Relaxed structures from a DFT study of interstitial F in amorphous In-Zn oxide (In:Zn = 1:3)

They can include metastable forms and reference structures, such as a clean host or a free molecule. Learned potentials proposed many of the starting structures, and made any amorphous part.

A periodic cell (FIn18O81Zn54, charge -1), relaxed in r2SCAN:
154
Lattice="12.3963 0 0 0 12.3963 0 0 0 12.3963" pbc="T T T"
Zn 5.484 2.117 0.078
O 2.595 4.503 0.122
O 10.438 2.107 0.232
In 10.112 6.824 0.179
O 1.789 7.246 0.195
O 11.144 8.738 0.239
O 1.58 1.478 0.332
Zn 5.156 11.365 0.339
Zn 7.295 4.472 0.439
O 9.167 5.007 0.636
Zn 3.359 8.189 0.927
Zn 0.636 5.707 0.986
O 1.232 10.25 1.093
Zn 12.266 2.033 1.189
Zn 8.725 2.247 1.158
Zn 6.971 8.882 1.231
O 4.669 0.727 1.281
O 5.696 3.738 1.345
O 4.677 6.667 1.254
Zn 12.238 11.558 1.358
O 8.74 8.077 1.519
O 6.559 10.743 1.53
In 3.808 4.709 1.747
In 8.515 11.275 1.698
Zn 2.789 0.957 1.811
O 12.064 3.865 1.788
O 11.408 6.571 2.042
Zn 10.507 8.992 2.069
O 7.994 0.757 2.18
O 10.473 10.959 2.259
In 10.234 4.65 2.428
O 1.918 5.47 2.612
Zn 5.998 0.505 2.708
O 12.169 0.652 2.663
O 8.609 3.377 2.823
O 3.365 8.476 2.843
Zn 2.035 9.957 2.897
O 6.87 5.989 3.107
O 2.293 2.404 3.178
O 2.35 11.902 3.249
Zn 0.954 3.884 3.259
In 5.189 7.284 3.291
In 6.444 3.987 3.478
O 6.691 8.72 3.451
In 8.37 7.368 3.575
O 4.395 4.455 3.743
Zn 10.838 12.122 3.831
Zn 8.397 1.726 3.878
O 10.104 8.591 3.918
O 6.469 1.986 4.015
In 2.243 6.948 4.04
O 0.86 8.591 3.982
O 9.842 5.747 4.172
In 11.59 7.086 4.167
In 1.113 1.026 4.302
O 5.601 11.784 4.268
Zn 3.543 3.015 4.643
Zn 6.693 10.277 4.649
Zn 3.72 11.659 4.644
O 9.902 1.087 4.836
O 12.35 2.961 4.752
O 8.536 10.977 4.785
O 4.059 6.929 5.041
O 0.69 5.943 5.172
O 3.91 1.195 5.346
O 11.86 11.021 5.3
Zn 8.441 5.153 5.537
Zn 5.832 0.949 5.592
In 10.104 9.87 5.627
O 2.957 10.15 5.575
O 6.587 4.404 5.703
Zn 10.7 2.605 5.77
O 8.171 7.074 5.752
In 0.961 9.528 5.926
Zn 8.675 0.059 6.082
Zn 0.783 4.119 6.078
O 11.512 8.068 6.207
O 1.241 0.72 6.34
O 2.631 3.583 6.348
Zn 5.045 5.464 6.287
O 9.258 3.737 6.499
O 5.935 9.851 6.53
In 3.971 8.67 6.613
O 7.297 1.111 6.792
Zn 9.843 7.252 6.831
Zn 7.344 3.042 6.976
Zn 0.387 6.682 7.143
O 1.99 7.946 7.141
Zn 12.255 12.027 7.124
In 3.068 1.469 7.22
O 5.283 7.217 7.204
In 7.111 8.216 7.175
O 9.052 9.052 7.277
O 10.044 11.718 7.326
O 11.108 2.331 7.723
F 5.015 2.353 7.701
O 0.053 4.805 7.801
O 0.988 10.451 7.906
Zn 10.47 4.255 8.067
Zn 2.653 4.317 8.203
O 4.492 4.944 8.228
Zn 5.567 10.846 8.234
O 4.147 12.269 8.276
O 9.815 6.156 8.351
Zn 10.3 0.817 8.583
Zn 9.134 10.511 8.566
Zn 0.312 2.286 8.75
Zn 2.674 11.056 8.813
O 2.231 2.386 8.905
O 7.162 3.736 8.853
Zn 1.5 8.579 8.944
O 4.073 9.571 8.878
Zn 5.114 6.59 9.043
O 12.133 0.215 9.149
O 0.019 7.317 9.078
O 7.042 7.288 9.078
Zn 5.247 3.54 9.324
O 7.318 10.369 9.317
Zn 10.619 7.796 9.477
Zn 12.273 10.719 9.638
In 8.263 5.678 9.75
O 10.551 9.788 9.709
O 2.016 4.949 9.925
Zn 0.186 5.547 9.865
O 8.973 0.718 9.989
O 9.713 4.004 10.04
Zn 4.231 0.635 10.134
In 8.185 2.611 10.224
Zn 7.625 8.634 10.396
O 2.45 12.154 10.527
O 1.212 9.58 10.582
O 0.158 2.649 10.713
O 4.234 7.1 10.662
Zn 4.58 9.055 10.697
Zn 7.49 11.774 10.707
O 4.401 2.526 10.8
O 9.195 7.432 10.778
Zn 0.688 0.649 11.015
In 2.256 3.037 11.094
O 5.741 12.318 11.131
O 6.763 5.32 11.19
Zn 2.716 6.106 11.297
Zn 11.033 3.726 11.53
Zn 10.139 0.499 11.613
Zn 10.406 10.155 11.599
O 11.767 5.566 11.677
O 6.338 8.57 11.813
O 11.73 11.793 11.847
Zn 2.261 10.794 11.871
Zn 5.711 6.688 11.975
O 8.898 11.303 12.02
O 7.424 2.473 12.105
Zn 0.622 8.699 12.265
O 3.905 9.867 12.342

A periodic cell (FIn18O81Zn54, charge -1), relaxed in HSE06:
154
Lattice="12.3963 0 0 0 12.3963 0 0 0 12.3963" pbc="T T T"
Zn 5.473 2.148 0.086
O 2.645 4.488 0.12
O 10.439 2.11 0.231
In 10.11 6.826 0.178
O 1.792 7.244 0.193
O 11.137 8.73 0.238
O 1.577 1.486 0.343
Zn 5.173 11.369 0.333
Zn 7.299 4.485 0.435
O 9.173 5.023 0.647
Zn 3.359 8.187 0.934
Zn 0.622 5.734 1.004
O 1.228 10.243 1.099
Zn 12.262 2.035 1.208
Zn 8.726 2.263 1.158
Zn 6.979 8.885 1.233
O 4.676 0.734 1.276
O 5.697 3.763 1.347
O 4.692 6.677 1.267
Zn 12.231 11.549 1.363
O 8.738 8.061 1.528
O 6.589 10.75 1.52
In 8.526 11.305 1.658
Zn 2.794 0.962 1.818
O 12.046 3.869 1.807
In 3.817 4.733 1.751
O 11.404 6.582 2.051
Zn 10.489 8.983 2.071
O 8.007 0.764 2.174
O 10.454 10.95 2.255
In 10.228 4.665 2.427
O 1.925 5.477 2.607
Zn 6.004 0.502 2.704
O 12.167 0.638 2.678
O 8.609 3.395 2.818
O 3.359 8.467 2.848
Zn 2.034 9.955 2.902
O 6.856 5.992 3.145
O 2.28 2.399 3.188
Zn 0.951 3.89 3.26
In 5.185 7.291 3.3
O 2.347 11.903 3.258
O 6.684 8.715 3.444
In 6.426 3.99 3.472
In 8.36 7.368 3.576
O 4.385 4.441 3.732
Zn 10.83 12.11 3.838
Zn 8.397 1.745 3.866
O 10.097 8.576 3.924
O 6.465 1.996 3.991
In 2.238 6.949 4.036
O 0.86 8.582 3.996
O 9.835 5.757 4.161
In 11.586 7.084 4.171
In 1.11 1.031 4.298
O 5.598 11.783 4.264
Zn 3.53 3.01 4.647
Zn 6.694 10.28 4.647
Zn 3.715 11.66 4.656
O 9.893 1.088 4.828
O 12.355 2.958 4.761
O 8.54 10.96 4.809
O 4.049 6.929 5.03
O 0.688 5.94 5.148
O 11.843 10.989 5.311
O 3.909 1.192 5.358
Zn 8.425 5.146 5.509
Zn 5.836 0.961 5.57
In 10.097 9.846 5.621
O 2.954 10.134 5.575
O 6.582 4.393 5.697
O 8.156 7.07 5.749
Zn 10.701 2.594 5.775
In 0.963 9.521 5.926
Zn 8.689 0.053 6.086
Zn 0.784 4.124 6.08
O 11.502 8.045 6.202
O 1.242 0.704 6.323
Zn 5.052 5.461 6.295
O 2.625 3.574 6.353
O 9.268 3.754 6.492
O 5.928 9.83 6.53
In 3.962 8.66 6.607
O 7.307 1.124 6.759
Zn 9.824 7.239 6.821
Zn 7.369 3.047 6.982
Zn 0.379 6.685 7.139
O 1.983 7.949 7.127
Zn 12.255 12.017 7.121
In 3.058 1.461 7.218
O 5.274 7.22 7.198
In 7.104 8.208 7.167
O 9.045 9.044 7.262
O 10.048 11.727 7.341
F 5.004 2.336 7.714
O 11.111 2.338 7.728
O 0.053 4.815 7.796
O 0.986 10.443 7.903
Zn 10.471 4.264 8.061
Zn 2.663 4.299 8.214
O 4.497 4.939 8.233
Zn 5.551 10.83 8.23
O 4.132 12.264 8.271
O 9.812 6.165 8.357
Zn 10.305 0.822 8.587
Zn 9.144 10.495 8.554
Zn 0.311 2.276 8.765
Zn 2.672 11.056 8.822
O 2.234 2.376 8.902
O 7.174 3.725 8.866
Zn 1.485 8.581 8.934
O 4.063 9.564 8.88
Zn 5.119 6.585 9.038
O 0.02 7.316 9.083
O 7.049 7.282 9.061
O 12.137 0.219 9.151
Zn 5.258 3.526 9.316
O 7.327 10.365 9.308
Zn 10.619 7.796 9.477
Zn 12.274 10.724 9.637
O 10.556 9.787 9.709
In 8.274 5.691 9.754
O 2.019 4.939 9.937
Zn 0.2 5.554 9.87
O 8.973 0.752 9.993
O 9.715 4.021 10.048
Zn 4.228 0.63 10.133
In 8.199 2.635 10.244
Zn 7.619 8.628 10.386
O 2.446 12.149 10.537
O 1.208 9.58 10.582
O 0.174 2.654 10.723
O 4.238 7.097 10.66
Zn 4.573 9.051 10.703
Zn 7.498 11.784 10.68
O 4.394 2.522 10.801
O 9.197 7.43 10.783
Zn 0.7 0.653 11.029
In 2.262 3.042 11.099
O 5.74 12.29 11.107
O 6.785 5.343 11.19
Zn 2.731 6.093 11.309
Zn 11.042 3.732 11.534
Zn 10.15 0.506 11.603
Zn 10.417 10.157 11.597
O 11.768 5.574 11.686
O 6.345 8.576 11.812
Zn 2.262 10.776 11.87
O 11.733 11.796 11.85
Zn 5.712 6.701 11.968
O 8.908 11.312 12
O 7.422 2.491 12.106
Zn 0.62 8.697 12.266
O 3.909 9.867 12.348
